Relaxed crystal structures

SrC6 (P63/mmc), relaxed in r2SCAN:
{"group": "P6_3/mmc", "cell": {"a": 4.319, "c": 9.847}, "sites": [["Sr", "2c", "1/3", "2/3", 0.25], ["C", "12i", 0.3334, 0, 0]]}

YbC6 (P63/mmc), relaxed in r2SCAN:
{"group": "P6_3/mmc", "cell": {"a": 4.327, "c": 8.802}, "sites": [["Yb", "2c", "1/3", "2/3", 0.25], ["C", "12i", 0.3334, 0, 0]]}

BaC6 (P63/mmc), relaxed in r2SCAN:
{"group": "P6_3/mmc", "cell": {"a": 4.316, "c": 10.603}, "sites": [["Ba", "2c", "1/3", "2/3", 0.25], ["C", "12i", 0.3335, 0, 0]]}

CaC6 (P63/mmc), relaxed in r2SCAN:
{"group": "P6_3/mmc", "cell": {"a": 4.33, "c": 8.909}, "sites": [["Ca", "2c", "1/3", "2/3", 0.25], ["C", "12i", 0.3333, 0, 0]]}

RbC6 (P63/mmc), relaxed in r2SCAN:
{"group": "P6_3/mmc", "cell": {"a": 4.302, "c": 11.262}, "sites": [["Rb", "2c", "1/3", "2/3", 0.25], ["C", "12i", 0.3333, 0, 0]]}
